Relaxed point defects in MgGa2I8 (C2/m)

Each is one defect in a periodic cell, named by the atoms that it adds and removes. Nearby atoms may have rearranged, and its site needn't be the most stable one. Unless it was free, the lattice is the bulk crystal's, which may come from another functional.

I in place of one Mg atom (Ga10I41Mg4, charge +2, atomic moments summing to 0.7 μB), loosely relaxed in r2SCAN+rVV10:
55
Lattice="0.1252 -8.6817 -6.8386 -14.5222 0 0.2115 -7.0106 4.3409 -13.5715" pbc="T T T"
I -11.827 -4.462 -18.57
I -18.877 -4.438 -18.564
I -8.159 -2.58 -18.552
Ga -9.554 -4.599 -17.535
Ga -11.691 -0.076 -16.153
Ga -19.028 -4.434 -15.893
I -16.565 -4.364 -15.447
I -9.269 -0.099 -15.415
I -5.779 -2.399 -15.218
I -13.06 -2.075 -15.22
I -12.987 1.938 -15.152
I -9.567 -4.35 -15.011
I -16.788 -0.001 -15.026
I -6.989 4.1 -13.645
Mg -14.258 -0.077 -13.491
Mg -6.995 -4.373 -13.424
I -15.532 -6.639 -11.896
I -4.485 -4.325 -11.873
I -11.757 -0.109 -11.93
I -11.946 -4.264 -11.785
I -8.205 -2.304 -11.842
I -15.535 -2.074 -11.822
I -15.487 1.96 -11.832
I -8.251 -6.331 -11.747
I -19.267 0.016 -11.673
I -8.421 1.888 -11.335
Ga -9.595 -4.275 -10.878
Ga -16.867 -0.039 -10.909
Ga -11.895 -0.003 -9.39
Ga -4.547 -4.334 -9.303
I -12.997 -6.357 -8.671
I -2.151 -4.438 -8.546
I -9.476 0.033 -8.527
I -5.935 -6.323 -8.351
I -5.852 -2.288 -8.365
I -13.178 -2.006 -8.379
I -13.185 2.029 -8.442
I -9.658 -4.185 -8.318
I -16.943 -0.029 -8.339
I -5.857 2.245 -8.245
Mg -14.447 0.036 -6.794
Mg -7.153 -4.273 -6.716
I -11.846 0.092 -5.217
I -8.576 -6.233 -5.083
I -4.639 -4.404 -5.137
I -15.683 -2.003 -5.087
I -8.34 -2.23 -5.003
I -4.866 0.023 -4.752
I -12.193 -4.009 -4.602
Ga -2.4 0.022 -4.336
Ga -9.701 -4.179 -3.99
Ga -11.836 0.31 -2.686
I -13.222 -1.975 -1.848
I -2.549 -0.084 -1.674
I -9.579 0.009 -1.655

I in place of one Mg atom (Ga10I41Mg4, charge -2, atomic moments summing to 0.7 μB), loosely relaxed in r2SCAN+rVV10:
55
Lattice="0.1252 -8.6817 -6.8386 -14.5222 0 0.2115 -7.0106 4.3409 -13.5715" pbc="T T T"
I -8.051 -2.587 -18.826
I -18.943 -4.48 -18.534
I -11.855 -4.4 -18.327
Ga -9.291 -4.67 -18.091
Ga -11.61 -0.101 -16.209
Ga -18.777 -4.236 -16.067
I -9.187 -0.411 -15.714
I -16.369 -4.12 -15.295
I -5.658 -2.264 -15.256
I -9.444 -4.332 -15.199
I -12.837 1.953 -15.161
I -12.986 -2.02 -15.139
I -16.679 0.061 -15.073
Mg -7.093 -4.258 -13.72
I -9.138 2.579 -13.629
Mg -14.16 0 -13.476
I -15.61 -6.449 -12.103
I -8.19 -6.285 -11.893
I -4.481 -4.212 -11.865
I -8.222 -2.272 -11.882
I -11.934 -4.287 -11.773
I -15.436 -2 -11.809
I -11.685 -0.048 -11.768
I -15.436 2.01 -11.849
I -19.176 -0.008 -11.649
Ga -9.559 -4.3 -10.955
Ga -16.798 0.014 -10.881
I -8.028 1.786 -10.822
Ga -4.576 -4.156 -9.329
Ga -11.85 -0.124 -9.209
I -2.436 -7.799 -8.816
I -2.223 -3.974 -8.47
I -13.072 -6.577 -8.406
I -5.947 -6.192 -8.438
I -9.666 -4.386 -8.38
I -6.01 -2.19 -8.421
I -13.3 -2.069 -8.28
I -16.845 0.118 -8.331
I -13.097 1.966 -8.323
I -9.602 -0.338 -8.133
I -5.506 2.47 -8.142
Mg -7.205 -4.26 -6.759
Mg -14.333 0.061 -6.545
I -4.671 -4.335 -5.201
I -8.317 -6.341 -5.077
I -5.042 0.01 -5.118
I -8.352 -2.347 -4.957
I -11.927 0.045 -4.971
I -12.038 -4.444 -4.935
I -15.759 -1.765 -4.849
Ga -2.649 0.333 -4.4
Ga -9.697 -4.384 -4.058
Ga -11.979 0.036 -2.329
I -9.486 0.042 -1.73
I -13.099 -2.083 -1.558

I in place of one Ga atom (Ga9I41Mg5, charge +2), relaxed in r2SCAN+rVV10:
55
Lattice="0.1252 -8.6817 -6.8386 -14.5222 0 0.2115 -7.0106 4.3409 -13.5715" pbc="T T T"
I -18.258 -4.337 -18.854
I -8.156 -2.398 -18.779
I -11.897 -4.36 -18.633
Ga -9.538 -4.37 -17.768
Ga -11.564 -0.157 -16.199
I -18.604 -4.407 -15.565
I -15.832 -4.262 -15.47
I -6.203 -2.218 -15.311
I -9.157 -0.152 -15.286
I -9.659 -4.387 -15.205
I -12.868 1.828 -15.153
I -12.874 -2.124 -15.1
I -16.719 -0.054 -15.075
Mg -7.205 -4.344 -13.53
Mg -14.164 -0.134 -13.467
I -4.606 -4.292 -12.069
I -15.537 -6.647 -11.856
I -8.294 2.336 -11.945
I -8.345 -6.335 -11.783
I -8.323 -2.333 -11.822
I -15.448 -2.08 -11.764
I -11.623 -0.04 -11.781
I -15.266 1.901 -11.781
I -19.15 0.079 -11.711
I -12.061 -4.354 -11.594
Ga -16.781 -0.029 -10.892
Ga -9.671 -4.31 -10.827
Ga -4.611 -4.296 -9.486
Ga -11.703 0.053 -9.241
I -2.221 -4.286 -8.717
I -5.937 -6.281 -8.471
I -5.873 -2.261 -8.481
I -6.351 2.196 -8.481
I -13.454 -6.623 -8.298
I -9.669 -4.316 -8.259
I -16.923 0.115 -8.33
I -9.306 0.054 -8.347
I -13.018 -1.941 -8.21
I -13.033 2.034 -8.215
Mg -7.066 -4.218 -6.777
Mg -14.461 0.04 -6.725
I -4.462 -4.353 -5.161
I -4.913 0.046 -5.179
I -8.115 -6.217 -5.008
I -8.295 -2.261 -4.969
I -15.621 -1.962 -5.015
I -12.007 -4.433 -4.851
I -11.757 -0.019 -4.819
Ga -2.546 0.02 -4.369
Ga -9.619 -4.309 -4.074
Ga -12.364 0.028 -2.401
I -2.791 -0.004 -1.797
I -13.516 -2.046 -1.464
I -10.103 0.051 -0.925
Mg -0.477 -0.024 -0.255

I in place of one Ga atom (Ga9I41Mg5, charge -2), loosely relaxed in r2SCAN+rVV10:
55
Lattice="0.1252 -8.6817 -6.8386 -14.5222 0 0.2115 -7.0106 4.3409 -13.5715" pbc="T T T"
Mg -21.186 -4.367 -20.07
I -8.229 -2.344 -18.781
I -18.932 -4.377 -18.683
I -11.911 -4.359 -18.586
Ga -9.504 -4.378 -17.802
Ga -11.66 0.172 -16.151
I -9.272 0.064 -15.384
I -9.686 -4.361 -15.245
I -6.222 -2.241 -15.216
I -13.006 -1.816 -15.246
I -16.738 0.334 -15.097
I -13.001 2.157 -15.128
I -15.437 -4.516 -14.995
I -18.008 -3.353 -15.049
Mg -7.059 -4.539 -13.777
Mg -14.252 0.096 -13.471
I -8.362 -6.407 -11.876
I -4.563 -4.423 -11.912
I -8.298 -2.468 -11.909
I -11.74 -0.086 -11.899
I -8.281 2.305 -11.884
I -15.563 -6.758 -11.826
I -12.057 -4.369 -11.775
I -15.518 -1.942 -11.831
I -15.513 2.058 -11.785
I -19.248 -0.055 -11.7
Ga -9.675 -4.412 -10.923
Ga -16.894 0.043 -10.863
Ga -4.637 -4.367 -9.388
Ga -11.746 -0.223 -9.316
I -2.241 -4.361 -8.583
I -9.378 -0.033 -8.559
I -13.247 -6.663 -8.443
I -5.969 -6.373 -8.363
I -5.966 -2.345 -8.437
I -13.059 1.799 -8.386
I -9.742 -4.354 -8.34
I -13.215 -2.147 -8.342
I -16.948 0.044 -8.294
I -6.127 2.032 -8.243
Mg -7.213 -4.34 -6.745
Mg -14.434 -0.072 -6.683
I -4.658 -4.251 -5.154
I -8.428 -2.316 -5.099
I -11.946 -0.033 -5.055
I -8.427 -6.326 -4.999
I -15.663 -2.075 -5.014
I -12.147 -4.392 -4.85
I -4.832 -0.027 -4.948
Ga -2.452 -0.072 -4.161
Ga -9.769 -4.31 -4.069
Ga -12.001 -0.006 -2.451
I -9.589 0.085 -1.742
I -13.336 -2.042 -1.6
I -2.448 -0.023 -1.615

I in place of one Ga atom (Ga9I41Mg5, charge +1, atomic moments summing to 0.7 μB), loosely relaxed in r2SCAN+rVV10:
55
Lattice="0.1252 -8.6817 -6.8386 -14.5222 0 0.2115 -7.0106 4.3409 -13.5715" pbc="T T T"
I -18.23 -4.45 -18.691
I -8.112 -2.415 -18.717
I -11.884 -4.326 -18.633
Ga -9.533 -4.369 -17.737
Ga -11.585 0.001 -16.194
I -18.35 -4.894 -15.685
I -15.69 -3.998 -15.424
I -9.209 -0.079 -15.33
I -9.685 -4.379 -15.19
I -6.048 -2.232 -15.199
I -12.831 -2.031 -15.112
I -16.727 -0.004 -15.068
I -12.973 1.927 -15.149
Mg -7.151 -4.295 -13.636
Mg -14.167 -0.105 -13.459
I -4.57 -4.268 -12.066
I -15.55 -6.646 -11.861
I -8.335 -2.321 -11.865
I -8.322 2.324 -11.939
I -8.324 -6.308 -11.835
I -15.455 -2.065 -11.766
I -11.676 -0.08 -11.802
I -19.127 0.07 -11.703
I -15.227 1.893 -11.726
I -12.063 -4.376 -11.621
Ga -9.66 -4.306 -10.868
Ga -16.768 -0.022 -10.863
Ga -4.591 -4.286 -9.495
Ga -11.769 -0.054 -9.242
I -2.215 -4.28 -8.672
I -5.94 -6.254 -8.476
I -5.892 -2.254 -8.52
I -6.409 2.203 -8.465
I -9.403 -0.027 -8.397
I -13.476 -6.653 -8.294
I -9.681 -4.32 -8.298
I -16.925 0.07 -8.297
I -13.07 1.961 -8.256
I -13.131 -2.024 -8.221
Mg -7.088 -4.183 -6.795
Mg -14.449 0.011 -6.695
I -4.51 -4.283 -5.174
I -4.905 0.069 -5.198
I -8.116 -6.192 -5.053
I -8.339 -2.255 -4.99
I -15.645 -1.963 -4.975
I -12.012 -4.46 -4.854
I -11.814 -0.019 -4.837
Ga -2.555 0.034 -4.345
Ga -9.629 -4.315 -4.07
Ga -12.307 0.013 -2.373
I -2.813 0.015 -1.771
I -13.521 -2.045 -1.445
I -10.083 0.084 -0.97
Mg -0.477 -0.032 -0.227

I in place of one Ga atom (Ga9I41Mg5, charge -1, atomic moments summing to 0.7 μB), relaxed in r2SCAN+rVV10:
55
Lattice="0.1252 -8.6817 -6.8386 -14.5222 0 0.2115 -7.0106 4.3409 -13.5715" pbc="T T T"
Mg -21.279 -4.346 -20.065
I -8.175 -2.361 -18.731
I -18.874 -4.471 -18.626
I -11.898 -4.346 -18.608
Ga -9.517 -4.382 -17.77
Ga -11.688 0.124 -16.168
I -18.207 -3.394 -15.496
I -9.313 0.066 -15.363
I -15.677 -4.599 -15.313
I -9.696 -4.339 -15.221
I -6.276 -2.126 -15.173
I -13.001 -1.883 -15.224
I -16.735 0.202 -15.08
I -13.023 2.103 -15.146
Mg -7.105 -4.513 -13.737
Mg -14.228 0.033 -13.474
I -4.562 -4.425 -11.998
I -8.375 -6.412 -11.861
I -8.312 -2.453 -11.901
I -11.74 -0.061 -11.87
I -8.27 2.316 -11.867
I -15.523 -6.729 -11.801
I -15.509 -2.009 -11.835
I -15.483 1.983 -11.8
I -12.071 -4.374 -11.707
I -19.22 -0.069 -11.662
Ga -9.674 -4.41 -10.907
Ga -16.859 -0.014 -10.835
Ga -4.607 -4.323 -9.45
Ga -11.76 -0.154 -9.292
I -2.224 -4.338 -8.625
I -5.945 -2.319 -8.476
I -9.391 0.016 -8.528
I -5.94 -6.329 -8.431
I -13.216 -6.668 -8.338
I -9.718 -4.323 -8.329
I -13.193 -2.096 -8.311
I -16.938 0.013 -8.269
I -13.067 1.873 -8.309
I -6.141 2.125 -8.278
Mg -7.178 -4.312 -6.778
Mg -14.438 -0.056 -6.659
I -4.643 -4.287 -5.167
I -8.406 -2.309 -5.08
I -8.388 -6.313 -5.039
I -15.623 -2.053 -4.953
I -11.927 -0.054 -4.999
I -4.813 -0.032 -4.985
I -12.123 -4.4 -4.816
Ga -2.449 -0.049 -4.163
Ga -9.725 -4.312 -4.073
Ga -11.975 0.016 -2.426
I -9.578 0.066 -1.662
I -2.461 -0.014 -1.609
I -13.271 -2.014 -1.459

Mg in place of one I atom (Ga10I39Mg6, charge +1), relaxed in r2SCAN+rVV10:
55
Lattice="0.1252 -8.6817 -6.8386 -14.5222 0 0.2115 -7.0106 4.3409 -13.5715" pbc="T T T"
Mg -21.005 -4.322 -19.879
I -11.83 -4.285 -18.708
I -8.047 -2.314 -18.726
I -18.662 -4.382 -18.29
Ga -9.466 -4.304 -17.854
Ga -11.665 0.039 -16.186
Ga -18.421 -4.456 -15.554
I -9.283 0.069 -15.402
I -9.68 -4.325 -15.293
I -5.78 -2.473 -15.265
I -13.005 -1.958 -15.202
I -13.017 2.058 -15.244
I -16.757 -0.115 -15.137
Mg -7.241 -4.333 -13.787
Mg -14.243 0.058 -13.547
I -4.526 -4.251 -12.015
I -8.292 -2.294 -11.977
I -15.61 -6.543 -11.897
I -8.303 -6.269 -11.91
I -11.758 0.074 -11.897
I -15.49 2.098 -11.86
I -8.199 2.369 -11.898
I -15.513 -1.892 -11.767
I -12.026 -4.255 -11.71
I -19.301 0.009 -11.651
Ga -16.911 0.148 -10.98
Ga -9.625 -4.258 -10.936
Ga -4.485 -4.381 -9.379
Ga -11.848 0.027 -9.338
I -2.093 -4.294 -8.653
I -5.874 -6.352 -8.496
I -5.861 -2.352 -8.537
I -9.489 0.019 -8.509
I -9.646 -4.282 -8.373
I -13.199 2.045 -8.35
I -13.185 -1.975 -8.335
I -16.896 0.106 -8.309
I -6.173 2.086 -8.341
I -13.072 -6.67 -8.226
Mg -3.777 2.181 -6.896
Mg -7.132 -4.307 -6.789
Mg -14.231 0.031 -6.612
I -4.597 -4.262 -5.191
I -8.333 -6.319 -5.112
I -8.373 -2.3 -5.102
I -4.728 0.111 -5.099
I -15.552 -1.925 -4.957
I -11.861 0.115 -4.978
I -12.096 -4.306 -4.875
Ga -9.695 -4.325 -4.142
Ga -2.351 0.002 -4.101
Ga -11.872 0.022 -2.39
I -9.459 0.001 -1.704
I -2.464 0.104 -1.621
I -13.191 -1.967 -1.391

Mg in place of one I atom (Ga10I39Mg6, charge +3), relaxed in r2SCAN+rVV10:
55
Lattice="0.1252 -8.6817 -6.8386 -14.5222 0 0.2115 -7.0106 4.3409 -13.5715" pbc="T T T"
I -11.812 -4.312 -18.686
I -8.103 -2.248 -18.702
Ga -9.475 -4.261 -17.779
Ga -11.68 -0.025 -16.172
I -9.31 0.026 -15.333
I -16.401 -4.379 -15.153
I -9.701 -4.335 -15.231
I -5.761 -2.359 -15.234
I -12.978 -2.049 -15.167
I -13.084 1.956 -15.191
I -16.692 -0.24 -15.139
Ga -18.754 -4.362 -14.43
Mg -17.755 1.924 -13.743
Mg -7.372 -4.217 -13.625
Mg -14.006 -0.071 -13.42
I -4.663 -3.882 -11.932
I -8.436 -2.229 -11.874
I -8.096 2.479 -11.868
I -15.523 -6.667 -11.757
I -8.31 -6.234 -11.826
I -11.67 0.123 -11.809
I -15.479 2.107 -11.828
I -15.476 -1.928 -11.749
I -19.089 0.424 -11.737
I -12.102 -4.346 -11.638
Ga -9.71 -4.258 -10.873
Ga -16.724 0.051 -10.713
Ga -4.483 -4.379 -9.261
Ga -11.811 0.046 -9.239
I -5.905 -6.36 -8.487
I -16.591 -4.345 -8.479
I -5.882 -2.352 -8.464
I -9.454 0.056 -8.372
I -13.24 2.036 -8.357
I -9.69 -4.355 -8.301
I -13.19 -1.951 -8.306
I -13.201 -6.669 -8.219
I -17.026 0.046 -8.222
I -5.939 2.382 -8.248
Mg -0.304 -8.543 -7.031
Mg -7.146 -4.345 -6.752
Mg -14.429 0.039 -6.642
I -4.632 -4.331 -5.164
I -8.421 -6.364 -5.055
I -4.877 0.065 -5.099
I -8.391 -2.314 -5.031
I -15.628 -1.984 -4.951
I -11.816 0.033 -5.05
I -12.192 -4.32 -4.808
Ga -2.516 0.001 -4.271
Ga -9.769 -4.318 -4.238
Ga -12.097 0.107 -2.566
I -2.738 -0.051 -1.699
I -13.325 -1.995 -1.511
I -9.74 -0.139 -1.492

Mg in place of one I atom (Ga10I39Mg6, charge -1), relaxed in r2SCAN+rVV10:
55
Lattice="0.1252 -8.6817 -6.8386 -14.5222 0 0.2115 -7.0106 4.3409 -13.5715" pbc="T T T"
Mg -21.291 -4.39 -20.03
I -18.807 -4.531 -18.726
I -11.885 -4.391 -18.671
I -8.138 -2.393 -18.675
Ga -9.562 -4.383 -17.743
Ga -18.683 -3.654 -16.095
Mg -19.374 -1.158 -15.787
Ga -11.116 0.2 -15.754
I -5.906 -5.619 -15.364
I -16.375 -4.562 -15.308
I -9.816 -4.346 -15.188
I -16.906 0.102 -15.158
I -13.083 -1.926 -15.062
I -13.316 2.097 -15.087
I -7.263 -1.266 -14.858
Mg -7.302 -4.004 -13.597
Mg -14.083 0.013 -13.41
I -8.343 -6.305 -11.952
I -4.679 -4.27 -12.031
I -8.293 2.291 -11.851
I -15.679 -6.744 -11.812
I -15.532 -2.026 -11.845
I -19.233 -0.095 -11.792
I -15.535 1.928 -11.797
I -11.711 -0.012 -11.748
I -12.13 -4.446 -11.608
I -8.517 -2.385 -11.572
Ga -16.889 -0.06 -10.853
Ga -9.763 -4.495 -10.768
Ga -4.646 -4.296 -9.46
Ga -11.854 -0.002 -9.189
I -2.241 -4.392 -8.717
I -5.93 -6.353 -8.506
I -5.975 -2.315 -8.433
I -13.332 -6.713 -8.337
I -13.241 -2.035 -8.306
I -17.09 -0.064 -8.295
I -9.488 0.018 -8.343
I -13.294 1.961 -8.327
I -9.698 -4.518 -8.211
Mg -14.596 -0.037 -6.681
Mg -6.939 -4.391 -6.646
I -4.684 -4.374 -5.071
I -8.431 -2.323 -5.107
I -12.038 -0.037 -5.054
I -8.372 -6.394 -4.976
I -15.786 -2.078 -5.005
I -4.965 0.008 -5.006
I -12.16 -4.407 -4.86
Ga -9.639 -4.342 -4.163
Ga -2.594 -0.074 -4.176
Ga -12.035 0.034 -2.487
I -9.636 -0.038 -1.78
I -13.39 -1.998 -1.58
I -2.564 -0.202 -1.624

Mg in place of one I atom (Ga10I39Mg6, charge -3), relaxed in r2SCAN+rVV10:
55
Lattice="0.1252 -8.6817 -6.8386 -14.5222 0 0.2115 -7.0106 4.3409 -13.5715" pbc="T T T"
I -11.905 -4.334 -18.614
Ga -9.534 -4.189 -17.759
Ga -18.744 -4.888 -16.882
Ga -11.781 0.065 -16.064
I -5.677 -2.729 -15.726
I -16.541 -4.451 -15.441
I -9.57 -4.354 -15.198
I -13.019 -2.034 -15.229
I -9.412 0.095 -15.199
I -16.893 -0.063 -15.007
I -13.263 1.916 -15.046
Mg -6.867 -4.489 -13.933
Mg -14.394 -0.306 -13.28
Mg -18.194 2.561 -12.578
I -5.186 0.258 -12.296
I -4.488 -4.323 -12.051
I -15.202 -2.639 -12.074
I -8.106 -2.414 -12.058
I -8.157 -6.412 -11.964
I -11.809 0.006 -11.854
I -8.072 2.715 -11.887
I -11.841 -4.345 -11.713
I -15.483 -6.617 -11.585
I -15.806 1.289 -11.443
Ga -9.438 -4.366 -11.017
Ga -17.392 -1.24 -10.482
Ga -4.667 -4.216 -9.488
Ga -11.224 -7.481 -9.284
Ga -11.877 0.037 -9.256
I -9.426 0.059 -8.655
I -2.332 -4.231 -8.584
I -5.963 -2.181 -8.487
I -5.976 -6.207 -8.414
I -9.57 -4.273 -8.408
I -13.176 -2.013 -8.409
I -13.216 2.066 -8.404
I -5.804 2.056 -8.427
I -13.546 -5.967 -8.01
I -16.8 -0.032 -7.794
Mg -0.187 -8.168 -7.1
Mg -7.141 -4.159 -6.698
Mg -14.344 0.012 -6.553
I -11.958 -0.014 -5.165
I -1.353 -6.407 -5.112
I -4.669 -4.137 -5.089
I -8.431 -2.142 -5.021
I -8.3 -6.107 -4.936
I -12.033 -4.275 -4.896
I -4.88 0.012 -4.879
I -15.517 -2.019 -4.615
Ga -2.445 0.025 -4.218
Ga -9.716 -4.168 -3.973
I -2.73 0.065 -1.607
I -13.041 -1.233 -1.248
I -9.324 -0.251 -0.502

Mg in place of one I atom (Ga10I39Mg6, charge +2, atomic moments summing to 0.6 μB), relaxed in r2SCAN+rVV10:
55
Lattice="0.1252 -8.6817 -6.8386 -14.5222 0 0.2115 -7.0106 4.3409 -13.5715" pbc="T T T"
Mg -21.304 -4.311 -20.161
I -8.084 -2.305 -18.77
I -11.819 -4.293 -18.659
I -18.763 -4.305 -18.615
Ga -9.453 -4.299 -17.821
Ga -11.664 0.022 -16.172
Ga -18.855 -4.134 -16.038
I -9.272 0.076 -15.397
I -9.604 -4.331 -15.254
I -5.902 -2.268 -15.282
I -12.98 -1.965 -15.159
I -13.022 2.039 -15.225
I -16.742 -0.085 -15.097
Mg -7.222 -4.231 -13.67
Mg -14.217 0.059 -13.507
I -4.492 -4.288 -12.051
I -8.247 -6.265 -11.93
I -8.278 -2.259 -11.904
I -11.716 0.095 -11.882
I -8.168 2.379 -11.862
I -15.623 -6.651 -11.799
I -15.488 2.12 -11.812
I -11.977 -4.275 -11.729
I -15.488 -1.882 -11.725
I -19.283 0.032 -11.598
Ga -9.601 -4.272 -10.909
Ga -16.882 0.151 -10.949
Ga -4.48 -4.378 -9.352
Ga -11.778 0.046 -9.326
I -5.862 -6.356 -8.492
I -16.605 -4.291 -8.459
I -5.865 -2.36 -8.536
I -9.41 0.035 -8.488
I -13.175 -6.657 -8.366
I -9.643 -4.331 -8.353
I -13.104 -1.986 -8.354
I -5.895 2.325 -8.424
I -16.855 0.126 -8.251
I -13.145 2.044 -8.328
Mg -7.133 -4.32 -6.761
Mg -14.189 -0.011 -6.641
Mg -3.788 1.949 -6.585
I -4.596 -4.302 -5.18
I -8.308 -6.322 -5.055
I -8.37 -2.304 -5.091
I -15.506 -2.008 -4.971
I -4.766 -0.089 -4.983
I -11.821 0.079 -5.014
I -12.068 -4.336 -4.875
Ga -9.676 -4.322 -4.102
Ga -2.322 -0.158 -4.057
Ga -11.907 0.025 -2.438
I -9.521 0.02 -1.668
I -2.525 0.029 -1.571
I -13.251 -1.974 -1.47

Mg in place of one I atom (Ga10I39Mg6, charge -2, atomic moments summing to 0.7 μB), loosely relaxed in r2SCAN+rVV10:
55
Lattice="0.1252 -8.6817 -6.8386 -14.5222 0 0.2115 -7.0106 4.3409 -13.5715" pbc="T T T"
I -18.795 -4.542 -18.769
I -11.902 -4.347 -18.627
I -8.107 -2.421 -18.644
Ga -9.564 -4.388 -17.749
Ga -18.685 -3.638 -16.139
Mg -19.359 -1.12 -15.95
Ga -11.116 0.156 -15.634
I -5.908 -5.617 -15.379
I -16.396 -4.565 -15.303
I -9.806 -4.322 -15.187
I -13.144 -1.939 -15.076
I -16.982 0.093 -15.099
I -13.31 2.092 -15.063
I -7.151 -1.287 -14.805
Mg -7.286 -3.99 -13.602
Mg -14.275 0.004 -13.507
Mg -21.408 4.287 -13.197
I -4.672 -4.251 -12.05
I -8.332 -6.285 -11.961
I -8.324 2.267 -11.875
I -15.656 -6.722 -11.797
I -15.6 -2.009 -11.817
I -11.82 -0.013 -11.787
I -15.565 1.937 -11.77
I -12.15 -4.445 -11.653
I -8.539 -2.376 -11.573
I -19.305 -0.04 -11.565
Ga -9.79 -4.492 -10.773
Ga -16.914 -0.029 -10.791
Ga -4.612 -4.295 -9.475
Ga -11.884 -0.001 -9.235
I -2.201 -4.391 -8.715
I -5.893 -6.329 -8.502
I -5.94 -2.356 -8.406
I -9.523 0.022 -8.382
I -13.303 -6.723 -8.348
I -13.238 -2.035 -8.307
I -13.297 1.967 -8.328
I -9.723 -4.526 -8.239
I -17.035 -0.076 -8.218
Mg -14.546 -0.032 -6.646
Mg -6.823 -4.412 -6.485
I -8.261 -2.286 -5.187
I -8.216 -6.517 -5.137
I -12.005 -0.037 -5.073
I -4.514 -4.382 -4.99
I -4.953 -0.023 -4.976
I -12.495 -4.399 -4.932
I -15.741 -2.046 -4.948
Ga -9.701 -4.391 -4.324
Ga -2.58 -0.051 -4.165
Ga -12.024 0.013 -2.498
I -9.625 -0.058 -1.805
I -13.405 -1.994 -1.576
I -2.553 -0.156 -1.605

Ga in place of one I atom (Ga11I39Mg5, charge +2), relaxed in r2SCAN+rVV10:
55
Lattice="0.1252 -8.6817 -6.8386 -14.5222 0 0.2115 -7.0106 4.3409 -13.5715" pbc="T T T"
I -11.778 -4.225 -18.677
I -18.765 -4.324 -18.624
I -7.835 -2.578 -18.407
Ga -9.543 -4.6 -17.665
Ga -5.789 -3.746 -16.944
Ga -11.652 0.036 -16.157
I -9.253 0.011 -15.396
I -12.982 -1.97 -15.19
I -12.987 2.057 -15.202
I -9.628 -4.314 -15.141
I -5.577 -2.075 -15.055
I -16.712 0.038 -15.098
Ga -17.652 -6.183 -13.749
Mg -7.053 -4.194 -13.472
Mg -14.203 0.038 -13.52
I -8.3 2.228 -12.024
I -8.173 -6.289 -11.879
I -4.506 -4.135 -11.897
I -8.291 -2.248 -11.865
I -15.456 -2.004 -11.854
I -11.726 0.034 -11.891
I -15.473 2.027 -11.772
I -15.25 -6.614 -11.743
I -11.936 -4.327 -11.74
I -19.235 0.067 -11.589
Ga -9.571 -4.314 -10.892
Ga -16.812 -0.004 -10.918
Ga -4.521 -4.332 -9.291
Ga -11.771 -0.019 -9.332
I -6.218 2.709 -8.726
I -2.111 -4.403 -8.593
I -5.897 -6.341 -8.45
I -9.396 0.036 -8.51
I -5.884 -2.314 -8.413
I -13.127 1.99 -8.352
I -13.206 -6.713 -8.344
I -9.647 -4.342 -8.34
I -13.064 -2.048 -8.348
I -16.79 -0.191 -8.319
Mg -7.129 -4.322 -6.729
Mg -14.171 -0.05 -6.64
I -4.571 -4.239 -5.155
I -4.603 0.378 -5.249
I -8.371 -2.315 -5.063
I -8.322 -6.334 -5.02
I -15.568 -1.95 -4.97
I -11.745 0.007 -5.01
I -12.08 -4.384 -4.881
Ga -2.282 0.079 -4.193
Ga -9.681 -4.325 -4.09
Ga -11.914 -0.011 -2.453
I -2.542 0.025 -1.656
I -13.251 -2.076 -1.573
I -9.584 0.019 -1.527
Mg -14.484 -0.142 0.037

Ga in place of one I atom (Ga11I39Mg5, charge +4), loosely relaxed in r2SCAN+rVV10:
55
Lattice="0.1252 -8.6817 -6.8386 -14.5222 0 0.2115 -7.0106 4.3409 -13.5715" pbc="T T T"
I -11.636 -4.169 -18.749
I -8.028 -2.221 -18.708
I -18.939 -4.274 -18.491
Ga -9.384 -4.475 -17.748
Ga -20.1 -2.281 -17.445
Ga -11.71 0.072 -16.13
I -9.307 0.09 -15.412
I -9.544 -4.309 -15.238
I -13.011 -1.958 -15.228
I -13.098 2.065 -15.181
I -5.751 -2.064 -15.133
I -16.779 -0.034 -15.043
Mg -7.11 -4.326 -13.777
Mg -14.119 0.016 -13.413
Ga -3.911 -6.383 -12.752
I -8.065 -6.367 -12.018
I -8.15 -2.351 -11.972
I -15.831 -6.554 -11.897
I -11.823 -4.383 -11.909
I -11.596 0.047 -11.928
I -15.354 -2.062 -11.824
I -15.548 1.992 -11.786
I -8.014 2.348 -11.822
I -4.477 -4.074 -11.738
I -19.185 -0.11 -11.574
Ga -9.478 -4.384 -11.024
Ga -16.756 -0.095 -10.892
Ga -11.667 -0.085 -9.37
Ga -4.444 -4.29 -8.962
I -13.272 -6.716 -8.49
I -9.614 -4.442 -8.466
I -2.008 -4.386 -8.511
I -12.941 -2.198 -8.465
I -9.303 0.004 -8.529
I -5.874 -6.324 -8.411
I -5.907 -2.277 -8.384
I -13.118 1.883 -8.428
I -16.799 -0.234 -8.294
I -5.182 2.527 -8.178
Mg -14.251 -0.259 -6.962
Mg -7.258 -4.316 -6.762
I -8.392 -6.406 -5.066
I -4.74 -4.093 -5.144
I -8.636 -2.332 -5.144
I -11.979 0.08 -5.109
I -15.578 -2.017 -4.99
I -12.119 -4.405 -4.896
I -4.818 0.042 -4.86
Ga -9.539 -4.41 -3.967
Ga -2.27 -0.145 -4.028
Ga -11.928 -0.017 -2.537
I -9.565 0.019 -1.741
I -13.217 -2.066 -1.541
I -2.544 -0.013 -1.543
Mg -14.403 -0.095 0.06
